Relaxed structures from a DFT study of Co on W's site in free-standing monolayer 2H-WS2

They can include metastable forms and reference structures, such as a clean host or a free molecule. Learned potentials proposed many of the starting structures, and made any amorphous part.

A slab (CoS72W35, charge -2, net moment 3 μB), relaxed in r2SCAN+rVV10:
108
Lattice="19.0199 0 0 -9.5099 16.4717 0 0 0 19" pbc="T T F"
S 3.161 1.822 7.944
S 6.339 1.826 7.939
S 9.511 1.828 7.939
S 12.683 1.827 7.939
S -1.583 4.606 7.928
S 1.585 4.59 7.934
S 4.753 4.573 7.94
S 7.924 4.574 7.939
S 11.097 4.574 7.94
S 14.269 4.574 7.939
S -3.168 7.327 7.937
S 0.003 7.332 7.936
S 3.17 7.324 7.936
S 6.34 7.32 7.939
S 9.511 7.321 7.939
S 12.682 7.321 7.939
S -4.748 10.064 7.936
S -1.581 10.067 7.935
S 1.584 10.066 7.935
S 4.751 10.064 7.936
S 7.925 10.069 7.94
S 11.097 10.068 7.939
S -6.322 12.8 7.935
S -3.159 12.804 7.935
S 0.001 12.807 7.935
S 3.161 12.802 7.936
S 6.327 12.803 7.935
S 9.513 12.823 7.943
S -7.885 15.534 7.942
S -4.735 15.546 7.934
S 4.729 15.539 7.928
S -1.579 15.551 7.936
S 1.58 15.551 7.937
S -0.009 1.847 7.969
S 15.867 1.82 7.953
S 7.903 15.555 7.966
W 4.751 2.74 9.5
W 7.925 2.742 9.5
W 11.097 2.741 9.5
W 14.27 2.742 9.5
W -1.585 2.801 9.5
W 1.591 2.77 9.501
W -3.166 5.502 9.5
W 0 5.509 9.5
W 3.168 5.5 9.5
W 6.339 5.49 9.5
W 9.511 5.49 9.5
W 12.684 5.49 9.5
W -4.752 8.238 9.5
W -1.582 8.242 9.5
W 1.586 8.242 9.5
W 4.753 8.237 9.5
W 7.924 8.237 9.5
W 11.097 8.236 9.5
W -6.327 10.976 9.5
W -3.162 10.978 9.5
W 0.002 10.98 9.5
W 3.165 10.977 9.5
W 6.331 10.978 9.5
W 9.511 10.987 9.5
W -7.899 13.708 9.5
W -4.738 13.716 9.5
W -1.578 13.721 9.5
W 1.58 13.72 9.5
W 4.738 13.716 9.5
W 7.907 13.709 9.5
Co -9.427 16.423 9.5
W 6.293 16.442 9.5
W -6.31 16.456 9.5
W -3.159 16.462 9.5
W 0 16.467 9.5
W 3.162 16.462 9.5
S -0.009 1.85 11.034
S 15.867 1.82 11.047
S 7.904 15.556 11.031
S 3.161 1.822 11.056
S 6.339 1.826 11.06
S 9.511 1.828 11.061
S 12.683 1.827 11.061
S -1.583 4.607 11.072
S 1.586 4.59 11.066
S 4.753 4.573 11.06
S 7.925 4.574 11.06
S 11.097 4.574 11.06
S 14.269 4.574 11.061
S -3.168 7.327 11.063
S 0.003 7.333 11.064
S 3.17 7.324 11.063
S 6.34 7.32 11.061
S 9.511 7.321 11.06
S 12.682 7.321 11.061
S -4.748 10.064 11.064
S -1.581 10.067 11.064
S 1.584 10.066 11.064
S 4.751 10.064 11.064
S 7.925 10.068 11.06
S 11.097 10.068 11.06
S -6.322 12.799 11.065
S -3.159 12.804 11.064
S 0.001 12.807 11.064
S 3.161 12.802 11.064
S 6.327 12.803 11.065
S 9.513 12.823 11.056
S -7.885 15.534 11.058
S -4.735 15.546 11.066
S 4.729 15.539 11.072
S -1.579 15.551 11.064
S 1.58 15.551 11.063

A slab (CoS72W35, charge -2, net moment 5 μB), relaxed in HSE06:
108
Lattice="18.9535 0 0 -9.4768 16.4142 0 0 0 19" pbc="T T F"
S 6.315 1.82 7.944
S 9.477 1.822 7.943
S 12.639 1.82 7.944
S -1.58 4.588 7.936
S 1.58 4.588 7.936
S 4.735 4.558 7.944
S 7.896 4.557 7.944
S 11.058 4.557 7.944
S 14.219 4.558 7.944
S -3.158 7.304 7.941
S 0 7.311 7.94
S 3.159 7.304 7.941
S 6.317 7.294 7.943
S 9.477 7.294 7.944
S 12.638 7.294 7.943
S -4.734 10.03 7.941
S -1.577 10.034 7.94
S 1.578 10.034 7.94
S 4.734 10.03 7.941
S 7.895 10.03 7.944
S 11.059 10.03 7.944
S -6.306 12.757 7.94
S -3.151 12.761 7.941
S 0 12.764 7.94
S 3.151 12.761 7.941
S 6.306 12.757 7.94
S 9.477 12.766 7.945
S -4.718 15.49 7.937
S -1.574 15.498 7.941
S 1.575 15.498 7.941
S 4.718 15.49 7.937
S 3.144 1.815 7.955
S 15.811 1.815 7.955
S 0 1.868 7.956
S -7.873 15.492 7.96
S 7.873 15.491 7.96
Co 0.001 0 9.5
W 4.734 2.732 9.5
W 7.897 2.732 9.5
W 11.058 2.732 9.5
W 14.22 2.732 9.5
W -1.581 2.782 9.5
W 1.582 2.781 9.5
W -3.157 5.486 9.5
W 0 5.495 9.5
W 3.158 5.486 9.5
W 6.316 5.47 9.5
W 9.477 5.469 9.5
W 12.639 5.47 9.5
W -4.736 8.21 9.5
W -1.579 8.216 9.5
W 1.58 8.216 9.5
W 4.737 8.21 9.5
W 7.896 8.205 9.5
W 11.058 8.205 9.5
W -6.307 10.939 9.5
W -3.154 10.941 9.5
W 0 10.944 9.5
W 3.154 10.941 9.5
W 6.308 10.939 9.5
W 9.477 10.942 9.5
W -4.724 13.67 9.5
W -1.574 13.674 9.5
W 1.575 13.674 9.5
W 4.725 13.67 9.5
W 7.886 13.651 9.5
W 11.068 13.652 9.5
W -6.288 16.388 9.5
W -3.15 16.406 9.5
W 0 16.41 9.5
W 3.15 16.406 9.5
W 6.288 16.388 9.5
S 3.144 1.815 11.045
S 15.811 1.815 11.045
S 0 1.868 11.044
S -7.873 15.492 11.04
S 7.873 15.491 11.04
S 6.315 1.82 11.056
S 9.477 1.822 11.057
S 12.639 1.82 11.056
S -1.58 4.588 11.064
S 1.58 4.588 11.063
S 4.735 4.558 11.056
S 7.896 4.557 11.056
S 11.058 4.557 11.056
S 14.219 4.558 11.056
S -3.158 7.304 11.059
S 0 7.311 11.06
S 3.159 7.304 11.059
S 6.317 7.294 11.057
S 9.477 7.294 11.056
S 12.638 7.294 11.057
S -4.734 10.03 11.059
S -1.577 10.034 11.06
S 1.578 10.034 11.06
S 4.734 10.03 11.059
S 7.895 10.029 11.056
S 11.059 10.03 11.056
S -6.306 12.757 11.06
S -3.151 12.761 11.06
S 0 12.764 11.06
S 3.151 12.761 11.06
S 6.306 12.757 11.06
S 9.477 12.766 11.055
S -4.718 15.49 11.063
S -1.575 15.498 11.059
S 1.575 15.498 11.059
S 4.718 15.49 11.063

A slab (CoS72W35, charge +2, net moment 1 μB), relaxed in rev-vdW-DF2:
108
Lattice="19.0394 0 0 -9.5197 16.4886 0 0 0 19" pbc="T T F"
S 3.18 1.836 7.923
S 6.355 1.838 7.921
S 9.524 1.836 7.921
S 12.696 1.834 7.922
S 15.882 1.816 7.927
S -1.578 4.584 7.922
S 1.591 4.591 7.917
S 4.769 4.584 7.921
S 7.94 4.584 7.922
S 11.11 4.582 7.923
S 14.281 4.576 7.923
S -3.175 7.325 7.925
S 0 7.33 7.922
S 3.177 7.327 7.923
S 6.352 7.329 7.921
S 9.523 7.33 7.923
S 12.692 7.328 7.922
S -4.764 10.077 7.924
S -1.59 10.074 7.924
S 1.584 10.073 7.923
S 4.757 10.071 7.922
S 7.936 10.078 7.922
S 11.103 10.08 7.922
S -6.339 12.83 7.921
S -3.172 12.824 7.922
S -0.004 12.824 7.923
S 3.162 12.818 7.921
S 6.324 12.81 7.918
S 9.513 12.846 7.927
S -4.749 15.572 7.917
S -1.586 15.576 7.923
S 1.58 15.573 7.923
S 4.736 15.56 7.918
S 0.016 1.786 7.981
S -7.965 15.61 7.981
S 7.926 15.569 7.96
W 6.35 0.009 9.5
W 9.519 0.006 9.5
W 12.685 0.004 9.5
Co 0.141 0.082 9.501
W 11.11 2.749 9.5
W 14.29 2.741 9.5
W -1.575 2.759 9.5
W 1.598 2.772 9.5
W 4.767 2.752 9.5
W 7.94 2.752 9.5
W 0.006 5.498 9.5
W 3.183 5.494 9.5
W 6.353 5.5 9.5
W 9.524 5.499 9.5
W 12.696 5.496 9.5
W 15.865 5.488 9.5
W -1.588 8.242 9.501
W 1.587 8.241 9.5
W 4.764 8.241 9.5
W 7.936 8.246 9.5
W 11.108 8.247 9.5
W 14.276 8.242 9.5
W -3.176 10.993 9.5
W -0.003 10.991 9.5
W 3.17 10.988 9.5
W 6.346 10.984 9.499
W 9.519 11.005 9.499
W 12.685 10.995 9.5
W -7.918 13.745 9.499
W -4.755 13.745 9.5
W -1.589 13.743 9.5
W 1.581 13.739 9.5
W 4.746 13.733 9.499
W 7.896 13.732 9.498
W -6.32 16.487 9.5
W 6.32 16.461 9.498
S 0.016 1.787 11.019
S -7.964 15.61 11.019
S 7.929 15.57 11.034
S 3.18 1.836 11.077
S 6.355 1.838 11.078
S 9.524 1.836 11.079
S 12.696 1.834 11.077
S 15.882 1.815 11.072
S -1.578 4.583 11.079
S 1.592 4.591 11.083
S 4.769 4.584 11.078
S 7.94 4.584 11.078
S 11.11 4.582 11.077
S 14.281 4.575 11.078
S -3.175 7.325 11.076
S 0 7.33 11.078
S 3.177 7.327 11.077
S 6.352 7.33 11.078
S 9.523 7.33 11.077
S 12.692 7.328 11.079
S -4.764 10.077 11.076
S -1.59 10.075 11.077
S 1.584 10.073 11.077
S 4.757 10.071 11.077
S 7.936 10.078 11.077
S 11.103 10.08 11.077
S -6.34 12.83 11.078
S -3.172 12.824 11.078
S -0.004 12.824 11.077
S 3.162 12.818 11.079
S 6.324 12.811 11.08
S 9.513 12.847 11.072
S -4.748 15.572 11.083
S -1.586 15.576 11.077
S 1.581 15.573 11.077
S 4.737 15.56 11.08

A slab (CoS72W35, charge +1, net moment 2 μB), relaxed in rev-vdW-DF2:
108
Lattice="19.0394 0 0 -9.5197 16.4886 0 0 0 19" pbc="T T F"
S 3.162 1.826 7.918
S 6.346 1.833 7.922
S 9.52 1.833 7.924
S 12.693 1.833 7.923
S 15.877 1.825 7.919
S 0 1.851 7.926
S -1.587 4.599 7.919
S 1.586 4.599 7.918
S 4.76 4.58 7.922
S 7.933 4.58 7.924
S 11.106 4.58 7.924
S 14.279 4.579 7.923
S -3.175 7.331 7.927
S 0 7.337 7.925
S 3.174 7.331 7.927
S 6.347 7.328 7.924
S 9.519 7.328 7.924
S 12.692 7.328 7.925
S -4.758 10.074 7.927
S -1.586 10.077 7.929
S 1.586 10.077 7.929
S 4.758 10.074 7.927
S 7.933 10.076 7.922
S 11.105 10.076 7.922
S -6.331 12.815 7.918
S -3.166 12.82 7.925
S 0 12.824 7.929
S 3.165 12.82 7.925
S 6.33 12.816 7.919
S 9.519 12.837 7.918
S -7.915 15.561 7.925
S -4.744 15.563 7.918
S -1.584 15.572 7.927
S 1.584 15.572 7.927
S 4.745 15.564 7.919
S 7.916 15.564 7.926
W 6.349 0.003 9.501
W 9.52 0.003 9.502
W 12.69 0.003 9.502
W 4.754 2.745 9.496
W 7.932 2.748 9.5
W 11.107 2.748 9.5
W 14.285 2.744 9.497
W -1.576 2.764 9.485
W 1.576 2.764 9.484
W 0 5.505 9.498
W 3.177 5.497 9.501
W 6.346 5.495 9.5
W 9.519 5.496 9.5
W 12.693 5.495 9.501
W 15.861 5.497 9.502
W -1.588 8.245 9.505
W 1.587 8.245 9.505
W 4.762 8.243 9.503
W 7.933 8.245 9.5
W 11.105 8.245 9.5
W 14.277 8.243 9.503
W -3.173 10.991 9.504
W 0 10.992 9.506
W 3.173 10.992 9.505
W 6.348 10.988 9.501
W 9.519 10.999 9.496
W 12.691 10.988 9.501
W -7.914 13.741 9.483
W -4.752 13.736 9.498
W -1.586 13.741 9.504
W 1.586 13.741 9.505
W 4.752 13.736 9.498
W 7.914 13.741 9.485
W -6.338 16.472 9.484
W 6.338 16.472 9.485
Co -9.519 16.486 9.611
S -0.001 1.799 11.015
S -7.96 15.589 11.015
S 7.964 15.589 11.015
S 3.158 1.824 11.062
S 6.343 1.834 11.075
S 9.519 1.835 11.078
S 12.696 1.834 11.076
S 15.881 1.823 11.062
S -1.586 4.586 11.074
S 1.585 4.585 11.073
S 4.76 4.576 11.075
S 7.933 4.58 11.076
S 11.106 4.58 11.076
S 14.279 4.576 11.076
S -3.176 7.328 11.08
S 0 7.331 11.081
S 3.175 7.328 11.079
S 6.349 7.327 11.077
S 9.519 7.328 11.076
S 12.69 7.327 11.078
S -4.762 10.075 11.079
S -1.588 10.076 11.082
S 1.587 10.076 11.082
S 4.761 10.075 11.079
S 7.936 10.078 11.075
S 11.102 10.078 11.076
S -6.341 12.823 11.073
S -3.171 12.823 11.081
S 0 12.825 11.082
S 3.171 12.823 11.081
S 6.341 12.822 11.073
S 9.519 12.841 11.062
S -4.755 15.568 11.073
S -1.586 15.575 11.079
S 1.586 15.575 11.079
S 4.756 15.569 11.073

A slab (CoS72W35, net moment 3 μB), relaxed in rev-vdW-DF2:
108
Lattice="19.0394 0 0 -9.5197 16.4886 0 0 0 19" pbc="T T F"
S 3.184 1.839 7.919
S 6.354 1.835 7.923
S 9.525 1.834 7.925
S 12.701 1.832 7.925
S 15.893 1.814 7.936
S -1.581 4.586 7.924
S 1.591 4.585 7.922
S 4.766 4.586 7.923
S 7.939 4.583 7.924
S 11.112 4.581 7.926
S 14.286 4.573 7.926
S -3.173 7.327 7.925
S 0.001 7.33 7.923
S 3.174 7.328 7.922
S 6.351 7.331 7.924
S 9.523 7.332 7.925
S 12.694 7.329 7.925
S -4.76 10.077 7.925
S -1.588 10.075 7.923
S 1.582 10.073 7.923
S 4.753 10.07 7.923
S 7.937 10.083 7.924
S 11.104 10.085 7.924
S -6.338 12.826 7.923
S -3.171 12.824 7.923
S -0.005 12.822 7.924
S 3.158 12.816 7.921
S 6.321 12.807 7.924
S 9.517 12.856 7.935
S 7.871 15.537 7.918
S -4.754 15.574 7.922
S -1.587 15.573 7.923
S 1.578 15.57 7.924
S 4.732 15.56 7.925
S 0.009 1.808 7.958
S -7.949 15.592 7.957
W 3.189 0.018 9.498
W 6.351 0.002 9.499
W 9.517 0.001 9.5
W 12.681 0 9.501
W 11.113 2.748 9.501
W 14.293 2.74 9.501
W -1.548 2.757 9.5
W 1.61 2.753 9.499
W 4.768 2.753 9.499
W 7.939 2.751 9.5
W -3.172 5.495 9.5
W 0.003 5.501 9.499
W 3.177 5.5 9.499
W 6.352 5.5 9.499
W 9.525 5.499 9.5
W 12.699 5.495 9.5
W -4.759 8.244 9.5
W -1.586 8.245 9.5
W 1.587 8.243 9.499
W 4.759 8.242 9.499
W 7.936 8.25 9.499
W 11.108 8.25 9.5
W -6.347 10.994 9.499
W -3.173 10.993 9.499
W -0.004 10.99 9.5
W 3.166 10.988 9.5
W 6.34 10.982 9.499
W 9.519 11.008 9.499
W -4.755 13.741 9.499
W -1.588 13.741 9.5
W 1.579 13.737 9.5
W 4.737 13.727 9.5
W 7.891 13.745 9.5
W -7.906 13.769 9.499
Co 9.415 16.427 9.5
W 6.329 16.45 9.501
S 0.01 1.808 11.041
S -7.949 15.592 11.04
S 3.184 1.839 11.078
S 6.354 1.835 11.075
S 9.524 1.834 11.076
S 12.701 1.832 11.076
S 15.893 1.814 11.065
S -1.581 4.586 11.076
S 1.591 4.585 11.076
S 4.766 4.585 11.075
S 7.938 4.583 11.075
S 11.111 4.581 11.075
S 14.286 4.574 11.076
S -3.172 7.328 11.075
S 0.001 7.33 11.076
S 3.174 7.328 11.076
S 6.351 7.331 11.075
S 9.523 7.332 11.074
S 12.694 7.329 11.075
S -4.76 10.077 11.074
S -1.589 10.075 11.076
S 1.582 10.073 11.076
S 4.753 10.07 11.076
S 7.937 10.083 11.075
S 11.104 10.085 11.074
S -6.338 12.826 11.075
S -3.172 12.824 11.076
S -0.006 12.822 11.076
S 3.158 12.815 11.079
S 6.322 12.807 11.075
S 9.517 12.856 11.063
S 7.872 15.536 11.082
S -4.754 15.574 11.076
S -1.587 15.573 11.077
S 1.578 15.57 11.077
S 4.733 15.559 11.076

A slab (CoS72W35, charge -1, net moment 4 μB), relaxed in rev-vdW-DF2:
108
Lattice="19.0394 0 0 -9.5197 16.4886 0 0 0 19" pbc="T T F"
S 3.174 1.835 7.928
S 6.349 1.833 7.926
S 9.526 1.83 7.926
S 12.709 1.827 7.926
S 15.908 1.808 7.939
S 0.024 1.867 7.944
S -1.579 4.599 7.925
S 1.596 4.611 7.917
S 4.764 4.585 7.925
S 7.938 4.578 7.926
S 11.115 4.575 7.927
S 14.292 4.569 7.926
S -3.172 7.333 7.925
S 0.001 7.343 7.922
S 3.174 7.337 7.923
S 6.348 7.327 7.926
S 9.524 7.325 7.926
S 12.698 7.324 7.926
S -4.762 10.079 7.925
S -1.59 10.081 7.924
S 1.581 10.079 7.923
S 4.752 10.071 7.923
S 7.931 10.071 7.925
S 11.107 10.074 7.926
S -6.35 12.829 7.925
S -3.176 12.826 7.925
S -0.006 12.825 7.924
S 3.161 12.817 7.922
S 6.324 12.801 7.917
S 9.517 12.822 7.928
S 7.915 15.535 7.943
S -4.766 15.574 7.925
S -1.59 15.573 7.925
S 1.583 15.569 7.925
S 4.747 15.556 7.925
S -7.962 15.589 7.954
W 3.175 0.007 9.5
W 6.344 -0.002 9.5
Co 18.962 0.045 9.5
W 7.939 2.746 9.5
W 11.118 2.742 9.5
W 14.302 2.735 9.5
W -1.54 2.771 9.5
W 1.607 2.792 9.5
W 4.763 2.753 9.5
W -3.17 5.502 9.5
W 0.007 5.518 9.5
W 3.178 5.512 9.5
W 6.35 5.496 9.5
W 9.526 5.492 9.5
W 12.704 5.49 9.5
W -4.758 8.246 9.5
W 4.759 8.245 9.5
W 7.935 8.241 9.5
W 11.111 8.24 9.5
W -1.586 8.252 9.5
W 1.586 8.252 9.5
W -6.346 10.995 9.5
W -3.175 10.995 9.5
W -0.005 10.995 9.5
W 3.167 10.989 9.5
W 6.335 10.98 9.5
W 9.517 10.988 9.5
W -4.762 13.742 9.5
W -1.59 13.741 9.5
W 1.58 13.736 9.5
W 4.745 13.723 9.5
W 7.906 13.701 9.5
W 11.101 13.735 9.5
W 6.35 16.437 9.5
W -0.001 16.486 9.5
W 3.17 16.483 9.5
S -7.962 15.589 11.047
S 3.174 1.835 11.072
S 6.349 1.833 11.074
S 9.527 1.83 11.074
S 12.709 1.827 11.074
S 15.908 1.808 11.061
S 0.024 1.867 11.057
S -1.579 4.599 11.075
S 1.595 4.611 11.083
S 4.764 4.585 11.076
S 7.938 4.578 11.074
S 11.115 4.575 11.073
S 14.292 4.569 11.074
S -3.172 7.333 11.075
S 0.001 7.343 11.078
S 3.174 7.337 11.078
S 6.348 7.327 11.075
S 9.524 7.325 11.074
S 12.698 7.323 11.074
S -4.762 10.079 11.075
S -1.59 10.081 11.077
S 1.581 10.08 11.077
S 4.753 10.071 11.077
S 7.931 10.071 11.075
S 11.107 10.074 11.074
S -6.35 12.829 11.075
S -3.176 12.826 11.076
S -0.006 12.825 11.077
S 3.161 12.817 11.078
S 6.324 12.801 11.083
S 9.517 12.822 11.072
S 7.915 15.535 11.056
S -4.766 15.573 11.075
S -1.59 15.573 11.075
S 1.583 15.569 11.075
S 4.747 15.556 11.074

A slab (CoS72W35, charge -2, net moment 5 μB), relaxed in rev-vdW-DF2:
108
Lattice="19.0394 0 0 -9.5197 16.4886 0 0 0 19" pbc="T T F"
S 0 1.837 7.949
S 3.164 1.827 7.932
S 6.344 1.829 7.926
S 9.52 1.83 7.926
S 12.696 1.829 7.927
S 15.877 1.826 7.933
S -1.584 4.594 7.919
S 1.584 4.594 7.918
S 4.756 4.58 7.926
S 7.932 4.579 7.926
S 11.109 4.579 7.927
S 14.284 4.579 7.927
S -3.171 7.332 7.924
S 0 7.337 7.923
S 3.171 7.332 7.924
S 6.345 7.33 7.926
S 9.52 7.331 7.927
S 12.695 7.329 7.926
S -4.755 10.077 7.924
S -1.584 10.078 7.923
S 1.585 10.078 7.923
S 4.756 10.077 7.924
S 7.932 10.081 7.927
S 11.108 10.081 7.927
S -6.333 12.82 7.919
S -3.166 12.82 7.923
S 0 12.822 7.923
S 3.166 12.821 7.924
S 6.334 12.821 7.92
S 9.52 12.836 7.932
S -7.928 15.569 7.949
S -4.749 15.563 7.919
S -1.584 15.568 7.924
S 1.585 15.569 7.924
S 4.75 15.564 7.919
S 7.929 15.571 7.949
Co 0 -0.001 9.501
W 4.756 2.746 9.499
W 7.933 2.745 9.499
W 11.107 2.745 9.5
W 14.285 2.745 9.5
W -1.591 2.777 9.5
W 1.592 2.776 9.5
W -3.167 5.505 9.5
W 0 5.509 9.499
W 3.167 5.505 9.499
W 6.343 5.497 9.499
W 9.52 5.496 9.499
W 12.696 5.497 9.5
W -4.756 8.246 9.499
W 4.756 8.247 9.499
W 7.931 8.247 9.499
W 11.109 8.247 9.5
W -1.585 8.25 9.499
W 1.585 8.25 9.499
W -6.336 10.994 9.5
W -3.168 10.991 9.499
W 0 10.993 9.499
W 3.168 10.991 9.499
W 6.337 10.994 9.5
W 9.52 10.998 9.5
W -7.911 13.723 9.5
W -4.748 13.734 9.5
W -1.582 13.736 9.499
W 1.583 13.737 9.499
W 4.749 13.735 9.5
W 7.913 13.724 9.501
W -6.32 16.479 9.5
W -3.169 16.479 9.499
W 0 16.485 9.499
W 3.169 16.48 9.5
W 6.32 16.478 9.501
S 0 1.838 11.052
S 3.165 1.827 11.067
S 6.344 1.829 11.072
S 9.52 1.83 11.073
S 12.696 1.829 11.073
S 15.877 1.826 11.068
S -1.583 4.595 11.081
S 1.584 4.594 11.08
S 4.756 4.58 11.072
S 7.931 4.579 11.072
S 11.108 4.579 11.072
S 14.284 4.58 11.073
S -3.171 7.333 11.075
S 0 7.337 11.075
S 3.171 7.332 11.075
S 6.344 7.329 11.073
S 9.52 7.33 11.072
S 12.695 7.329 11.073
S -4.755 10.076 11.075
S -1.584 10.078 11.076
S 1.585 10.078 11.076
S 4.756 10.076 11.075
S 7.931 10.08 11.073
S 11.108 10.08 11.073
S -6.332 12.82 11.081
S -3.165 12.82 11.076
S 0 12.822 11.076
S 3.166 12.82 11.076
S 6.333 12.82 11.081
S 9.52 12.836 11.069
S -7.928 15.57 11.051
S -4.749 15.563 11.081
S -1.584 15.569 11.075
S 1.584 15.569 11.075
S 4.749 15.563 11.082
S 7.929 15.571 11.053
